Relaxed structures: P63/mmc InSe(0001) on F-43m GaAs(111)A

4 cells of InSe(0001) on 4 of GaAs(111)A, with [2-1-10] along [10-1]; the film is strained by −0.8% and −0.8% in the plane and +0.6% along its normal. The learned potential PET-MAD placed the film on the substrate, for up to three pairs of terminations. DFT then relaxed up to 6 Å on each side of the interface, with the rest of the substrate held and the rest of the film rigid, and the same atoms of each slab alone.

The interface (28 As, 28 Ga, 24 In and 24 Se atoms), relaxed in r2SCAN+rVV10:
104
Lattice="7.9899 0 0 3.9949 6.9194 0 0 0 60.48" pbc="T T F"
Ga 7.988 0.003 7.068
As 3.997 2.302 7.933
As 5.909 5.815 8.347
As 7.989 2.205 8.358
As 10.079 5.814 8.353
Ga 3.997 0.145 9.015
Ga 2.13 3.381 9.01
Ga 5.86 3.387 9.014
Ga 4.004 6.919 9.576
As 5.996 3.461 11.543
As 9.984 3.462 11.54
As 7.991 6.913 11.542
As 3.994 6.918 11.878
Ga 1.998 1.153 12.431
Ga 5.992 1.153 12.431
Ga 3.995 4.613 12.431
Ga 7.99 4.613 12.431
As 1.998 1.153 14.878
As 5.992 1.153 14.878
As 3.995 4.613 14.878
As 7.99 4.613 14.878
Ga 3.995 2.307 15.693
Ga 7.99 2.307 15.693
Ga 5.992 5.766 15.693
Ga 9.987 5.766 15.693
As 3.995 2.307 18.14
As 7.99 2.307 18.14
As 5.992 5.766 18.14
As 9.987 5.766 18.14
Ga 0 0 18.955
Ga 3.995 0 18.955
Ga 1.998 3.46 18.955
Ga 5.992 3.46 18.955
As 0 0 21.402
As 3.995 0 21.402
As 1.998 3.46 21.402
As 5.992 3.46 21.402
Ga 1.998 1.153 22.217
Ga 5.992 1.153 22.217
Ga 3.995 4.613 22.217
Ga 7.99 4.613 22.217
As 1.989 1.147 24.656
As 6.004 1.153 24.654
As 4.001 4.622 24.654
As 8.001 4.618 24.676
Ga 3.995 2.305 25.433
Ga 7.992 2.304 25.515
Ga 5.992 5.767 25.516
Ga 10.007 5.776 25.522
As 3.982 2.297 27.917
As 7.98 2.033 27.987
As 5.753 5.891 27.988
As 10.275 5.93 27.995
Ga 6.125 3.534 28.146
Ga 9.84 3.56 28.146
Ga 8.005 6.738 28.147
Se 0.004 0.001 31.018
Se 4 0.006 31.114
Se 2.006 3.46 31.114
Se 5.993 3.459 31.118
In 1.956 1.129 32.368
In 6.039 1.128 32.37
In 7.994 4.614 32.384
In 3.997 4.664 32.37
In 1.999 1.153 35.157
In 5.996 1.153 35.158
In 3.997 4.615 35.158
In 7.993 4.614 35.168
Se 0.004 0.002 36.44
Se 3.999 0.002 36.44
Se 2.002 3.461 36.44
Se 5.997 3.461 36.44
Se 2 1.148 39.586
Se 5.995 1.148 39.586
Se 3.998 4.607 39.586
Se 7.993 4.607 39.586
In 2 3.454 40.871
In 5.995 3.454 40.871
In 3.998 6.914 40.871
In 7.992 6.914 40.871
In 2 3.456 43.661
In 5.994 3.456 43.661
In 3.997 6.916 43.661
In 7.992 6.916 43.661
Se 2 1.15 44.946
Se 5.994 1.15 44.946
Se 3.997 4.61 44.946
Se 7.992 4.61 44.946
Se 2.004 3.459 48.091
Se 5.999 3.459 48.091
Se 4.002 6.918 48.091
Se 7.997 6.918 48.091
In 2.004 1.152 49.376
In 5.999 1.152 49.376
In 4.002 4.612 49.376
In 7.996 4.612 49.376
In 2.01 1.144 52.171
In 6.005 1.144 52.171
In 4.008 4.604 52.171
In 8.003 4.604 52.171
Se 2.011 3.453 53.456
Se 6.006 3.453 53.456
Se 4.008 6.912 53.456
Se 8.003 6.912 53.456

The strained slab of P63/mmc InSe(0001) alone (24 In and 24 Se atoms), relaxed in r2SCAN+rVV10:
48
Lattice="7.9899 0 0 3.9949 6.9194 0 0 0 35.84" pbc="T T F"
Se 5.99 3.458 6.731
Se 9.985 3.458 6.731
Se 7.987 6.918 6.731
Se 11.982 6.917 6.731
In 1.995 1.151 8.018
In 5.991 1.152 8.018
In 3.993 4.61 8.018
In 7.988 4.611 8.018
In 1.986 1.157 10.81
In 5.981 1.156 10.809
In 3.983 4.616 10.81
In 7.979 4.617 10.809
Se 3.984 0.003 12.093
Se 7.978 0.003 12.093
Se 5.981 3.463 12.093
Se 9.976 3.463 12.093
Se 1.984 1.149 15.239
Se 5.979 1.149 15.239
Se 3.982 4.609 15.239
Se 7.977 4.609 15.239
In 5.979 3.456 16.524
In 9.974 3.456 16.524
In 7.977 6.915 16.524
In 11.972 6.915 16.524
In 5.979 3.458 19.314
In 9.973 3.458 19.314
In 7.976 6.918 19.314
In 11.971 6.918 19.314
Se 1.984 1.151 20.599
Se 5.979 1.151 20.599
Se 3.981 4.611 20.599
Se 7.976 4.611 20.599
Se 3.986 0 23.744
Se 7.981 0 23.744
Se 5.983 3.46 23.744
Se 9.978 3.46 23.744
In 1.988 1.154 25.028
In 5.983 1.154 25.028
In 3.986 4.613 25.028
In 7.981 4.613 25.028
In 1.994 1.146 27.823
In 5.989 1.146 27.823
In 3.992 4.605 27.823
In 7.987 4.605 27.823
Se 1.995 3.454 29.109
Se 5.99 3.454 29.109
Se 3.993 6.913 29.109
Se 7.987 6.913 29.109

The interface (28 As, 28 Ga, 24 In and 24 Se atoms), relaxed in r2SCAN+rVV10:
104
Lattice="7.9899 0 0 3.9949 6.9194 0 0 0 60.48" pbc="T T F"
As 4.051 2.331 6.633
As 7.944 2.33 6.635
As 5.997 5.704 6.63
Ga 0.418 0.232 7.732
Ga 3.59 0.231 7.729
Ga 2.004 2.982 7.729
Ga 5.997 3.459 7.71
As 9.989 3.481 10.138
As 8.008 6.909 10.141
As 11.969 6.908 10.141
As 5.994 3.458 10.164
Ga 1.998 1.155 10.966
Ga 5.993 1.17 10.962
Ga 4.011 4.605 10.963
Ga 7.975 4.605 10.962
As 1.998 1.153 13.42
As 5.992 1.153 13.42
As 3.995 4.613 13.42
As 7.99 4.613 13.42
Ga 3.995 2.307 14.235
Ga 7.99 2.307 14.235
Ga 5.992 5.766 14.235
Ga 9.987 5.766 14.235
As 3.995 2.307 16.682
As 7.99 2.307 16.682
As 5.992 5.766 16.682
As 9.987 5.766 16.682
Ga 0 0 17.497
Ga 3.995 0 17.497
Ga 1.998 3.46 17.497
Ga 5.992 3.46 17.497
As 0 0 19.943
As 3.995 0 19.943
As 1.998 3.46 19.943
As 5.992 3.46 19.943
Ga 1.998 1.153 20.759
Ga 5.992 1.153 20.759
Ga 3.995 4.613 20.759
Ga 7.99 4.613 20.759
As 1.998 1.153 23.205
As 5.992 1.153 23.205
As 3.995 4.613 23.205
As 7.99 4.613 23.205
Ga 7.991 2.305 23.677
Ga 3.997 2.339 24.135
Ga 5.968 5.759 24.129
Ga 10.014 5.759 24.132
As 7.997 2.371 25.964
As 4.012 2.458 26.703
As 5.922 5.793 26.7
As 10.089 5.791 26.7
Ga 4.014 0.063 26.891
Ga 8.012 0.445 27.443
Ga 6.32 3.372 27.422
Ga 9.683 3.354 27.414
As 8.004 2.425 29.145
Se 4.186 0.472 31.543
Se 8.184 0.399 31.636
Se 6.16 3.935 31.59
Se 10.194 3.935 31.578
In 8.178 5.084 32.846
In 2.188 1.621 32.852
In 6.183 1.616 32.851
In 4.182 5.04 32.935
In 2.182 1.624 35.646
In 6.173 1.623 35.645
In 8.173 5.084 35.644
In 4.175 5.076 35.682
Se 4.179 0.469 36.936
Se 8.174 0.469 36.936
Se 6.177 3.928 36.936
Se 10.172 3.928 36.936
Se 2.18 1.615 40.082
Se 6.175 1.615 40.082
Se 4.177 5.074 40.082
Se 8.172 5.074 40.082
In 4.177 0.462 41.367
In 8.172 0.462 41.367
In 6.175 3.921 41.367
In 10.17 3.921 41.367
In 4.177 0.464 44.157
In 8.172 0.464 44.157
In 6.174 3.924 44.157
In 10.169 3.924 44.157
Se 2.179 1.617 45.442
Se 6.174 1.617 45.442
Se 4.177 5.077 45.442
Se 8.172 5.077 45.442
Se 4.181 0.466 48.587
Se 8.176 0.466 48.587
Se 6.179 3.926 48.587
Se 10.174 3.926 48.587
In 2.184 1.619 49.872
In 6.179 1.619 49.872
In 4.181 5.079 49.872
In 8.176 5.079 49.872
In 2.19 1.611 52.667
In 6.185 1.611 52.667
In 4.188 5.071 52.667
In 8.182 5.071 52.667
Se 4.188 0.46 53.953
Se 8.183 0.46 53.953
Se 6.186 3.92 53.953
Se 10.181 3.92 53.953
